Relaxed structures: Pt4Si

In Pt4Si, every Pt atom was replaced by Ni, Pd or Au. Each began in the structure of Pt4Si, and the atoms and the lattice relaxed within its symmetry.

Pt4Si (P4/nmm), relaxed in PBEsol (Quantum ESPRESSO):
{"group": "P4/nmm", "origin": 2, "cell": {"a": 3.932, "c": 9.783}, "sites": [["Pt", "2a", 0.25, 0.75, 0], ["Pt", "2c", 0.25, 0.25, 0.5004], ["Pt", "4f", 0.25, 0.75, 0.2919], ["Si", "2c", 0.25, 0.25, 0.8498]]}

Ni4Si (P4/nmm), spin-polarized, relaxed in PBEsol (Quantum ESPRESSO):
{"group": "P4/nmm", "origin": 2, "cell": {"a": 3.594, "c": 8.793}, "sites": [["Ni", "2a", 0.25, 0.75, 0], ["Ni", "2c", 0.25, 0.25, 0.4996], ["Ni", "4f", 0.25, 0.75, 0.3089], ["Si", "2c", 0.25, 0.25, 0.843]]}

Au4Si (P4/nmm), relaxed in PBEsol (Quantum ESPRESSO):
{"group": "P4/nmm", "origin": 2, "cell": {"a": 4.185, "c": 9.857}, "sites": [["Au", "2a", 0.25, 0.75, 0], ["Au", "2c", 0.25, 0.25, 0.5018], ["Au", "4f", 0.25, 0.75, 0.2967], ["Si", "2c", 0.25, 0.25, 0.8487]]}

Ni4Si (P4/nmm), held on the lattice of Pt4Si, spin-polarized, relaxed in PBEsol (Quantum ESPRESSO):
{"group": "P4/nmm", "origin": 2, "cell": {"a": 3.932, "c": 9.783}, "sites": [["Ni", "2a", 0.25, 0.75, 0], ["Ni", "2c", 0.25, 0.25, 0.4988], ["Ni", "4f", 0.25, 0.75, 0.3126], ["Si", "2c", 0.25, 0.25, 0.842]]}
